Relaxed structures from a DFT study of these cases:
- bulk polar (Pca21) ZrO2; stress-free
- bulk fluorite-type NiSi2; stress-free
- a shorted capacitor of polar (Pca21) ZrO2 (001) between Si-ended NiSi2(001) electrodes; 8 cation planes thick, fluorite-type NiSi2 strained to fit the film, abrupt single-domain model

They can include metastable forms, forms that only their symmetry keeps from distorting, and reference structures, such as a clean host or a free molecule. Many lattices were held, and may come from another functional. Learned potentials proposed many of the starting structures, and made any amorphous part.

A periodic stack of film and electrode (6 Ni, 32 O, 16 Si and 16 Zr atoms), relaxed in r2SCAN+rVV10 with its third lattice vector free:
70
Lattice="0 5.0591 0 -5.2694 0 0 -0.1348 2.5319 31.2883" pbc="T T T"
Zr -0.176 4.946 -0.001
O -1.909 0.923 0.673
O -4.542 1.606 0.67
O -1.254 3.591 1.256
O -3.888 3.994 1.258
Zr -5.11 2.604 2.518
Zr -2.476 4.979 2.519
O -0.702 0.902 3.223
O -3.338 1.622 3.224
O -1.418 3.6 3.787
O -4.053 3.983 3.788
Zr -2.803 2.617 5.065
Zr -0.167 4.967 5.065
O -1.945 0.904 5.762
O -4.58 1.621 5.763
O -1.23 3.597 6.331
O -3.864 3.987 6.331
Zr -5.11 2.615 7.606
Zr -2.475 4.971 7.606
O -0.697 0.902 8.301
O -3.332 1.624 8.3
O -1.412 3.597 8.873
O -4.047 3.988 8.873
Zr -2.802 2.612 10.145
Zr -0.168 4.974 10.145
O -1.951 0.895 10.832
O -4.586 1.632 10.831
O -1.232 3.595 11.416
O -3.866 3.99 11.416
Zr -5.103 2.624 12.685
Zr -2.468 4.962 12.685
O -3.309 1.642 13.343
O -0.674 5.944 13.344
O -1.395 3.587 13.964
O -4.03 3.998 13.964
Zr -2.809 2.585 15.203
Zr -0.174 5.001 15.204
O -4.597 1.66 15.844
O -1.964 5.924 15.84
O -1.249 3.575 16.543
O -3.883 4.01 16.542
Zr -5.033 2.742 17.777
Zr -2.398 4.846 17.774
O -0.914 6.179 18.345
O -3.548 6.468 18.359
Si -3.699 3.822 20.04
Si -1.064 3.771 20.043
Si -3.627 6.301 20.068
Si -0.993 6.348 20.058
Ni -2.389 2.518 21.423
Ni -5.017 5.079 21.426
Si -3.706 3.802 22.853
Si -1.074 3.795 22.85
Si -3.705 6.334 22.901
Si -1.071 6.324 22.902
Ni -5.025 2.571 24.278
Ni -2.39 5.03 24.279
Si -3.704 3.821 25.744
Si -1.069 3.778 25.747
Si -3.733 6.335 25.675
Si -1.096 6.323 25.682
Ni -2.422 2.481 27.118
Ni -5.048 5.113 27.121
Si -1.556 5.857 28.395
Si -4.202 6.812 28.404
Si -0.737 3.471 28.466
Si -3.358 4.128 28.468
O -1.495 6.152 30.04
O -4.129 6.507 30.045
Zr -2.944 5.174 31.285
